Relaxed surfaces of CdAl3Sb4 (I-42m)

Miller indices refer to the conventional cell with roughly a = 6.2 Å, c = 12.5 Å. A slab's termination, or an adsorbate's site, needn't be the most stable one. Unless it was free, the lattice is the bulk crystal's, which may come from another functional.

A (101) slab (18 Al, 6 Cd and 24 Sb atoms), relaxed in r2SCAN:
48
Lattice="6.1989 0 0 0 14.1341 0 0 0 31.0927" pbc="T T F"
Sb 4.235 11.853 7.54
Sb 2.25 5.902 8.044
Cd 6.105 13.752 7.996
Al 5.542 10.03 8.937
Al 2.958 3.538 9.1
Sb 1.804 1.053 9.305
Sb 4.402 7.547 9.403
Al 3.124 12.805 9.815
Al 0.279 5.896 9.969
Sb 5.088 3.659 10.546
Sb 1.478 10.645 10.454
Al 0.101 1.43 11.393
Al 2.972 8.586 11.462
Sb 4.579 13.563 11.948
Sb 1.451 6.57 12.213
Cd 3.204 4.376 12.596
Cd 0.031 11.44 12.768
Sb 1.575 2.21 13.471
Sb 4.551 9.299 13.487
Al 3.15 0.138 14.126
Al 6.093 7.242 14.25
Sb 4.661 5.072 14.889
Sb 1.631 12.203 14.923
Al 0.01 2.964 15.502
Al 3.11 10.081 15.591
Sb 4.731 0.842 16.169
Sb 1.562 7.974 16.203
Al 2.994 5.803 16.842
Al 0.051 12.907 16.967
Sb 1.451 3.746 17.605
Sb 4.675 10.835 17.622
Cd 3.13 1.605 18.325
Cd 0.104 8.669 18.497
Sb 4.55 6.475 18.88
Sb 1.48 13.616 19.144
Al 6.071 4.46 19.631
Al 3.201 11.615 19.699
Sb 1.989 9.386 20.547
Sb 4.577 2.4 20.639
Al 3.379 7.149 21.123
Al 0.025 0.241 21.278
Sb 1.302 5.498 21.689
Sb 4.903 11.992 21.788
Al 6.057 9.507 21.993
Al 2.443 3.015 22.155
Sb 5.35 7.143 23.049
Cd 3.005 13.427 23.097
Sb 1.136 1.192 23.553

A (101) slab (9 Al, 3 Cd and 12 Sb atoms), relaxed in r2SCAN with the first 10 atoms held:
24
Lattice="6.1989 0 0 -3.0994 7.067 0 0 0 30.3666" pbc="T T F"
Sb 1.492 6.527 12.035
Cd 3.099 4.348 12.761
Sb 1.492 2.17 13.487
Al 3.099 0.135 14.154
Sb -1.492 5.117 14.925
Al 0 2.989 15.546
Sb 4.707 0.862 16.168
Al 3.099 5.843 16.939
Sb 1.492 3.808 17.606
Cd 3.099 1.63 18.332
Sb 1.158 4.808 7.551
Cd 2.967 6.749 7.904
Al 2.745 3.282 8.987
Sb 1.734 0.879 9.41
Al 0.125 5.741 9.894
Sb -1.425 3.665 10.578
Al -0.015 1.497 11.398
Sb -1.669 6.537 19.038
Al -0.024 4.552 19.674
Sb 4.809 2.394 20.549
Al 0.132 0.192 21.237
Sb 1.362 5.367 21.831
Al 2.655 2.766 22.054
Sb 2.12 0.326 23.09

A (103) slab (18 Al, 6 Cd and 24 Sb atoms), relaxed in r2SCAN with the first 18 atoms held:
48
Lattice="6.1989 0 0 0 22.5206 0 0 0 24.869" pbc="T T F"
Al 3.099 9.724 10.686
Al 0 20.984 10.686
Sb 4.707 0.62 11.199
Sb 1.608 11.88 11.199
Al 0 2.814 11.56
Al 3.099 14.074 11.56
Sb 4.591 4.912 11.988
Sb 1.492 16.172 11.988
Cd 0 7.164 12.434
Cd 3.099 18.425 12.434
Sb 4.591 9.417 12.881
Sb 1.492 20.677 12.881
Al 3.099 0.255 13.309
Al 0 11.515 13.309
Sb 1.608 2.449 13.67
Sb 4.707 13.709 13.67
Al 3.099 4.605 14.183
Al 0 15.865 14.183
Sb 4.572 5.786 7.625
Sb 2.175 16.377 7.903
Sb 4.113 10.202 8.241
Sb 1.217 20.938 8.277
Al 5.517 8.055 8.611
Al 2.726 18.814 8.833
Cd 2.749 0.432 9.273
Sb 1.482 3.139 9.309
Sb 4.284 14.826 9.267
Cd 5.676 12.202 9.373
Al 6.149 5.26 9.647
Al 3.044 5.283 9.764
Al 0.136 16.515 9.754
Sb 1.521 7.578 10.047
Sb 4.899 18.741 10.304
Sb 1.8 6.848 14.565
Sb 4.621 18.011 14.822
Al 3.236 9.074 15.115
Al 6.143 20.306 15.105
Al 3.049 20.329 15.222
Cd 2.576 13.387 15.496
Cd 5.848 2.637 15.596
Sb 1.185 10.764 15.601
Sb 4.581 22.45 15.56
Al 5.825 6.775 16.036
Al 2.418 17.534 16.257
Sb 4.316 4.651 16.592
Sb 1.014 15.387 16.628
Sb 5.275 9.212 16.966
Sb 1.472 19.803 17.244

A (211) slab (12 Al, 4 Cd and 16 Sb atoms), relaxed in r2SCAN with the first 13 atoms held:
32
Lattice="7.7168 0 0 0.2476 11.6765 0 0 0 24.8389" pbc="T T F"
Sb 1.349 0.009 10.324
Cd 2.737 6.687 10.576
Sb 7.813 7.559 10.929
Al 1.369 2.521 11.253
Sb 6.576 3.415 11.526
Al 0.248 10.031 11.93
Sb 5.417 10.777 12.232
Al 6.596 5.865 12.607
Sb 4.087 6.697 13.033
Cd 5.227 1.698 13.284
Sb 2.586 2.57 13.637
Al 4.106 9.208 13.961
Sb 1.597 10.102 14.234
Sb 6.393 5.165 7.504
Sb 4.627 1.024 7.841
Cd 7.136 0.369 8.482
Sb 3.717 8.589 8.656
Al 5.26 3.318 9.106
Al 5.864 7.235 9.08
Sb 2.699 4.023 9.551
Al 0.267 4.969 9.554
Al 4.175 10.979 9.819
Al 2.765 4.985 14.71
Sb 0.144 5.789 14.985
Al 1.618 0.861 15.371
Cd 7.427 8.541 15.577
Sb 6.793 1.558 15.687
Al 6.137 4.042 16.032
Sb 4.908 9.154 16.534
Al 4.836 0.086 16.61
Sb 3.775 4.377 17.149
Sb 2.941 1.606 17.617

A (110) slab (9 Al, 3 Cd and 12 Sb atoms), relaxed in r2SCAN:
24
Lattice="7.7168 0 0 -2.7373 7.215 0 0 0 27.5298" pbc="T T F"
Sb 3.563 0.986 7.602
Al 5.296 2.213 9.145
Sb 0.008 3.437 9.086
Sb 2.311 6.454 9.373
Al 2.245 2.005 9.709
Cd 7.49 0.516 9.781
Sb 4.053 3.23 11.393
Al -1.053 4.161 11.476
Al 4.263 0.524 11.626
Sb -1.069 6.9 11.664
Al 0.265 0.625 13.765
Sb 0.023 3.261 13.765
Cd 2.656 4.08 13.765
Sb 2.797 6.849 13.765
Al 4.263 0.524 15.904
Sb -1.069 6.9 15.866
Sb 4.053 3.23 16.136
Al -1.053 4.161 16.054
Cd 7.49 0.516 17.749
Al 2.245 2.005 17.82
Sb 2.311 6.454 18.157
Al 5.296 2.213 18.384
Sb 0.008 3.437 18.444
Sb 3.563 0.986 19.927
